Relaxed point defects in MnCo (Pm-3m)

Each is one defect in a periodic cell, named by the atoms that it adds and removes. Nearby atoms may have rearranged, and its site needn't be the most stable one. Unless it was free, the lattice is the bulk crystal's, which may come from another functional.

One Mn vacancy (Co32Mn31, net moment 129.8 μB), relaxed in r2SCAN+rVV10:
63
Lattice="5.6633 -5.6633 -5.6633 5.6633 5.6633 -5.6633 5.6633 5.6633 5.6633" pbc="T T T"
Mn 8.5 -0.004 -8.492
Co 7.08 -1.424 -7.071
Co 7.081 1.418 -7.081
Co 9.919 1.416 -7.087
Mn 8.5 0.001 -5.667
Mn 8.498 2.837 -5.667
Mn 11.323 2.836 -5.662
Mn 5.703 -2.855 -5.624
Co 7.043 4.247 -4.284
Co 4.269 4.269 -4.268
Co 4.256 -1.424 -4.247
Co 7.08 -1.371 -4.246
Co 4.246 1.418 -4.245
Co 7.08 1.422 -4.246
Co 9.909 1.418 -4.245
Co 12.745 4.246 -4.245
Co 9.903 4.256 -4.247
Mn 5.703 -2.865 -2.865
Mn 5.703 5.703 -2.855
Mn 8.462 5.703 -2.865
Mn 2.839 -2.831 -2.831
Mn 2.835 -0.004 -2.826
Mn 5.659 0.001 -2.827
Mn 8.501 0 -2.826
Mn 2.832 2.832 -2.824
Mn 5.659 2.837 -2.829
Mn 8.496 2.839 -2.831
Mn 11.323 2.835 -2.826
Mn 11.327 5.659 -2.827
Co 1.396 -1.394 -1.394
Co 4.246 -1.416 -1.416
Co 7.083 -1.422 -1.422
Co 4.24 1.416 -1.408
Co 7.082 1.418 -1.417
Co 9.933 1.396 -1.394
Co 4.247 4.247 -1.417
Co 9.91 4.246 -1.416
Co 7.08 4.256 -1.424
Co 7.08 7.08 -1.371
Co 9.904 7.083 -1.422
Co 0.029 0.029 0.029
Mn 2.809 0.039 0.039
Mn 5.663 -0.004 -0.004
Mn 8.477 -0.006 -0.006
Mn 2.799 2.799 0.04
Mn 5.664 2.836 -0.004
Mn 8.5 2.835 -0.004
Mn 5.659 5.659 0
Mn 8.5 5.659 0.001
Mn 11.323 5.663 -0.004
Mn 8.501 8.501 0
Mn 11.32 8.477 -0.006
Co 4.293 1.417 1.417
Co 7.085 1.417 1.417
Co 9.91 1.379 1.379
Co 4.241 4.241 1.42
Co 7.081 4.246 1.418
Co 7.08 7.08 1.422
Mn 2.789 2.789 2.789
Mn 5.663 2.837 2.837
Mn 5.657 5.657 2.814
Co 7.043 7.043 4.247
Co 4.268 4.268 4.268

One Co vacancy (Co31Mn32, net moment 128.3 μB), relaxed in r2SCAN+rVV10:
63
Lattice="5.6633 -5.6633 -5.6633 5.6633 5.6633 -5.6633 5.6633 5.6633 5.6633" pbc="T T T"
Mn 8.496 -0.004 -8.491
Co 7.079 -1.422 -7.073
Co 7.079 1.416 -7.079
Co 9.917 1.416 -7.085
Mn 8.499 -0.001 -5.668
Mn 8.499 2.833 -5.668
Mn 11.322 2.836 -5.665
Mn 5.703 -2.872 -5.623
Co 4.253 -1.422 -4.247
Co 7.079 -1.371 -4.247
Co 4.247 1.416 -4.247
Co 7.079 1.416 -4.247
Co 9.911 1.416 -4.247
Co 7.079 4.202 -4.247
Co 12.742 4.247 -4.247
Co 4.253 4.253 -4.247
Co 9.905 4.253 -4.247
Mn 5.703 -2.872 -2.872
Mn 5.703 5.703 -2.872
Mn 8.455 5.703 -2.872
Mn 2.833 -2.827 -2.827
Mn 2.836 -0.004 -2.83
Mn 5.659 -0.001 -2.827
Mn 8.499 -0.001 -2.827
Mn 2.836 2.836 -2.83
Mn 5.659 2.833 -2.827
Mn 8.499 2.833 -2.827
Mn 11.322 2.836 -2.83
Mn 11.325 5.659 -2.827
Co 1.416 -1.41 -1.41
Co 4.247 -1.416 -1.416
Co 7.079 -1.422 -1.422
Co 4.242 1.416 -1.41
Co 7.079 1.416 -1.416
Co 9.917 1.416 -1.41
Co 4.247 4.247 -1.416
Co 9.911 4.247 -1.416
Co 7.079 4.253 -1.422
Co 7.079 7.079 -1.371
Co 9.905 7.079 -1.422
Mn 0.04 0.04 0.04
Mn 2.791 0.04 0.04
Mn 5.662 -0.004 -0.004
Mn 8.496 -0.004 -0.004
Mn 2.791 2.791 0.04
Mn 5.662 2.836 -0.004
Mn 8.496 2.836 -0.004
Mn 5.659 5.659 -0.001
Mn 8.499 5.659 -0.001
Mn 11.322 5.662 -0.004
Mn 8.499 8.499 -0.001
Mn 11.322 8.496 -0.004
Co 4.293 1.416 1.416
Co 7.079 1.416 1.416
Co 9.866 1.416 1.416
Co 4.242 4.242 1.416
Co 7.079 4.247 1.416
Co 7.079 7.079 1.416
Mn 2.791 2.791 2.791
Mn 5.662 2.836 2.836
Mn 5.659 5.659 2.833
Co 4.247 4.247 4.247
Co 7.079 7.079 4.202
